Relaxed structures: In0.0625Al0.75Ga0.1875As/Al0.5Ga0.5As0.8125P0.1875 on GaAs(001)

Each layer is strained to the substrate's lattice, and an alloy is one quasirandom cell.

Bulk In0.0625Al0.75Ga0.1875As, strained in its (001) plane (12 Al, 16 As, 3 Ga and 1 In atoms), relaxed in r2SCAN+rVV10:
32
Lattice="7.9917 0 0 0 7.9917 0 0 0 11.4494" pbc="T T T"
Al 0.001 0.002 0.711
Ga 3.997 0.001 0.719
Al 0 3.995 0.714
Al 3.995 3.994 0.722
As 2.009 3.996 2.127
As 5.983 4.001 2.125
As 1.996 7.991 2.145
As 5.997 7.99 2.144
Al 2.016 2.008 3.551
Ga 5.976 2.009 3.553
Al 2.016 5.982 3.555
Al 5.974 5.983 3.559
As 0.003 2.091 4.923
As 0 5.898 4.922
As 3.994 2.001 5.009
As 3.995 5.993 5.011
Ga 3.998 0.002 6.441
In 7.991 -0.001 6.439
Al 3.998 3.997 6.444
Al 7.99 3.996 6.437
As 1.997 3.994 7.87
As 5.994 3.996 7.872
As 2.091 -0.001 7.957
As 5.901 0 7.958
Al 2.013 2.014 9.325
Al 5.979 2.015 9.326
Al 2.013 5.976 9.326
Al 5.979 5.977 9.326
As 0 1.999 10.732
As 7.991 5.994 10.734
As 3.996 2.012 10.756
As 3.997 5.978 10.757

A superlattice of the two layers (30 Al, 43 As, 17 Ga, 1 In and 5 P atoms), relaxed in r2SCAN:
96
Lattice="7.9917 0 0 0 7.9917 0 0 0 33.9431" pbc="T T T"
Ga 3.999 0.002 0.733
Al 4.01 3.99 0.682
Al 7.98 4.04 0.685
Al -0.001 7.95 0.708
As 2.012 4.004 2.088
As 5.981 4.007 2.111
As 1.99 7.983 2.146
As 6.002 7.981 2.149
Al 2.01 2.017 3.528
Ga 5.986 2.011 3.541
Al 2.021 5.974 3.548
Al 5.97 5.978 3.561
As 0.008 2.095 4.919
As 0.003 5.893 4.917
As 3.992 2.003 4.991
As 3.993 5.988 5.012
Ga 3.997 0.005 6.435
Al 3.998 3.992 6.439
Al 7.991 3.996 6.437
In 0.001 7.99 6.437
As 1.999 3.993 7.868
As 5.993 3.995 7.87
As 2.094 0 7.961
As 5.899 0 7.961
Al 2.016 2.017 9.328
Al 5.976 2.019 9.331
Al 2.017 5.972 9.328
Al 5.975 5.972 9.33
As 0.002 2.003 10.731
As 0.001 5.989 10.733
As 3.994 2.025 10.769
As 3.995 5.965 10.772
Al 0.001 0.003 12.15
Ga 3.996 0.002 12.165
Al 0.005 3.994 12.17
Al 3.99 3.993 12.215
As 1.992 0.001 13.585
As 1.988 3.995 13.623
As 6.003 3.997 13.599
As 5.999 7.99 13.582
Al 1.997 1.984 15.027
Ga 5.993 1.995 15.015
Al 1.994 6.008 15.024
Al 5.997 5.996 15.01
As 4.002 1.987 16.448
As 7.985 1.978 16.438
As 4.004 6.006 16.428
As 7.983 6.014 16.435
Ga 3.999 4.008 17.843
Ga 7.987 3.996 17.827
Ga 4.044 7.981 17.885
Al 7.945 7.99 17.881
As 1.99 4.003 19.252
As 6 3.999 19.255
As 1.993 7.987 19.254
P 6 7.986 19.261
Al 5.99 1.954 20.621
Ga 6.031 6.032 20.644
Al 2.001 1.998 20.651
Al 1.954 5.996 20.676
As 7.983 1.992 22.043
As 3.999 6.003 22.038
P 7.983 6.003 22.035
As 4.002 1.99 22.061
Al 7.985 4.044 23.403
Al 7.99 7.948 23.418
Ga 4.003 4.012 23.463
Al 3.996 7.978 23.476
As 1.978 4.011 24.856
As 6.013 4.012 24.855
As 1.979 7.978 24.858
As 6.01 7.976 24.858
Al 1.988 1.994 26.259
Ga 6.002 2.001 26.253
Ga 1.953 5.999 26.305
Ga 6.038 5.991 26.296
As 4.001 1.992 27.673
As 7.987 1.993 27.674
As 4.003 6.001 27.671
P 7.984 6.001 27.669
Ga 7.989 4.045 29.025
Ga 4 4.007 29.077
Al 7.949 7.946 29.052
Ga 4.044 7.982 29.107
As 1.981 4.013 30.47
As 6.012 4.01 30.47
As 1.977 7.976 30.452
P 6.018 7.975 30.454
Al 6.012 1.944 31.811
Al 1.981 1.989 31.846
Al 1.951 6.006 31.897
Ga 6.039 6.043 31.861
As 4.007 1.982 33.223
As 4.004 6.008 33.245
As 7.982 1.988 33.265
P 7.983 6.006 33.264
